Relaxed structures from a DFT study of interstitial N in InGaZnO4 (P2/m)

They can include metastable forms and reference structures, such as a clean host or a free molecule. Learned potentials proposed many of the starting structures, and made any amorphous part.

A periodic cell (Ga24In24NO96Zn24, net moment 1 μB), relaxed in r2SCAN:
169
Lattice="-9.5138 3.2959 -8.5977 -2.0024 -9.8877 8.5977 -7.7605 6.5918 8.5977" pbc="T T T"
O -11.464 4.941 -5.434
O -8.615 3.305 -5.311
In -10.512 0.016 -4.287
In -7.631 1.662 -4.294
In -10.514 3.303 -4.29
O -6.663 0.013 -3.273
O -12.423 3.306 -3.283
O -9.578 -1.636 -3.153
O -9.563 1.659 -3.159
Zn -12.452 -0.009 -1.319
Zn -6.693 -0.019 -1.296
Zn -12.46 3.311 -1.319
Zn -6.705 3.299 -1.311
Zn -12.453 6.624 -1.313
Ga -9.556 -1.655 -1.22
Ga -3.811 1.632 -1.228
Ga -9.568 1.652 -1.228
Ga -9.575 4.957 -1.227
Ga -15.305 8.257 -1.232
O -10.471 -3.302 -1.03
O -10.48 0.001 -1.012
O -4.709 -0.026 -1.04
O -10.488 3.3 -1.021
O -7.704 -1.676 -0.926
O -13.472 1.648 -0.922
O -7.718 1.641 -0.921
O -13.48 4.96 -0.926
O -9.539 -4.942 0.916
O -9.549 -1.651 0.919
O -3.798 1.646 0.917
O -9.55 1.653 0.93
O -15.337 4.945 0.9
O -9.571 4.95 0.912
O -15.29 8.253 0.924
O -12.544 -3.314 0.99
O -3.776 -1.634 0.963
O -6.785 -0.01 1.013
O -1.027 -0.003 1.022
O -6.799 3.301 1.015
O -12.541 6.618 0.994
O -6.788 -3.302 1.054
O -12.565 -0.017 1.052
Ga -13.501 1.648 1.14
O -12.57 3.316 1.051
Ga -7.693 -4.941 1.234
Ga -13.486 -1.677 1.154
Ga -7.698 -1.661 1.226
Ga -7.694 1.643 1.198
Ga -13.483 4.981 1.165
Zn -10.566 -6.589 1.305
Zn -10.571 -3.3 1.303
Zn -4.815 -3.268 1.33
Ga -1.941 -1.64 1.264
Zn -10.573 -0.002 1.273
Zn -4.811 -0.005 1.302
Zn -10.582 3.299 1.281
Zn -16.307 6.615 1.317
O -13.592 1.651 3.048
O -13.529 -1.736 3.096
O -7.67 1.641 3.144
O -13.525 5.035 3.109
O -7.718 -4.939 3.181
O -7.714 -1.646 3.167
O -1.954 -1.624 3.209
O -7.73 4.94 3.161
O -13.463 8.244 3.177
O -10.632 -3.284 3.284
O -4.858 -3.302 3.302
O -10.633 0.022 3.268
O -4.851 -0.002 3.285
O -16.384 3.306 3.299
O -10.637 3.27 3.277
O -4.864 3.286 3.264
O -16.368 6.613 3.306
O -10.632 6.572 3.305
In -12.618 -0.071 4.04
In -12.621 3.368 4.055
In -9.55 1.644 4.226
In -6.762 -6.589 4.294
In -9.642 -4.934 4.295
In -3.88 -4.949 4.308
In -12.527 -3.305 4.31
In -6.77 -3.295 4.301
In -15.435 -1.663 4.282
In -9.656 -1.634 4.303
In -3.877 -1.649 4.3
In -6.737 -0.015 4.299
In -15.422 1.647 4.305
In -3.88 1.647 4.287
In -6.748 3.304 4.283
In -9.661 4.923 4.318
In -15.432 4.969 4.315
In -12.527 6.603 4.322
O -14.44 -0.042 5.242
O -8.664 -6.582 5.31
O -2.909 -6.597 5.324
O -14.433 -3.299 5.302
O -8.681 -3.285 5.306
O -2.905 -3.295 5.316
O -8.619 -0.026 5.293
O -12.283 1.642 5.298
O -14.437 3.337 5.262
O -8.618 3.312 5.297
O -5.815 -8.241 5.431
O -11.572 -4.943 5.427
O -5.814 -4.949 5.421
O -5.794 -1.659 5.423
O -11.618 -1.598 5.38
O -17.329 1.638 5.434
O -5.804 1.656 5.415
O -11.616 4.89 5.397
N -11.042 1.643 5.823
Zn -14.408 0.025 7.222
Zn -14.412 3.278 7.241
Zn -2.937 -6.612 7.297
Zn -8.727 -3.279 7.292
Ga -11.578 -1.619 7.331
Zn -8.685 0.003 7.272
Zn -8.669 3.295 7.275
Ga -11.571 4.91 7.344
Zn -8.704 6.566 7.307
Ga -5.835 -4.949 7.354
Ga -5.832 -1.654 7.359
Ga -17.309 1.646 7.377
Ga -5.824 1.658 7.355
O -12.475 -3.273 7.536
O -6.748 -3.304 7.527
O -6.719 0.007 7.535
O -6.732 -6.608 7.559
O -9.738 -1.616 7.648
O -18.238 0.003 7.57
O -6.704 3.319 7.566
O -3.967 -8.259 7.667
O -9.731 -4.943 7.667
O -3.973 -4.947 7.665
O -15.459 -1.605 7.656
O -12.472 0.01 7.669
O -15.453 1.647 7.652
Ga -11.447 1.647 7.695
O -12.47 3.282 7.676
O -9.728 4.908 7.666
O -9.519 1.653 7.917
O -5.844 -1.66 9.446
O -5.827 -4.941 9.482
O -8.814 -3.298 9.608
O -11.547 -1.672 9.556
O -11.489 1.644 9.636
O -8.769 -0.061 9.736
O -14.544 0.015 9.662
O -8.754 3.35 9.75
Ga -3.95 -8.249 9.82
Ga -9.723 -4.944 9.822
Ga -15.45 -1.624 9.827
Zn -6.828 -6.595 9.88
Zn -12.58 -3.293 9.922
Zn -6.843 -3.298 9.897
Ga -9.715 -1.662 9.869
Zn -12.573 -0.033 9.927
Zn -6.81 -0.011 9.917
Ga -9.59 1.647 9.909
O -9.73 -1.671 11.811
O -9.686 1.649 11.822
O -6.894 -3.297 11.868
O -12.613 -0.009 11.902
In -8.782 -3.307 12.908
In -11.648 -1.662 12.917
In -8.764 -0.011 12.918
O -10.682 -3.32 13.924
O -7.817 -4.942 14.018
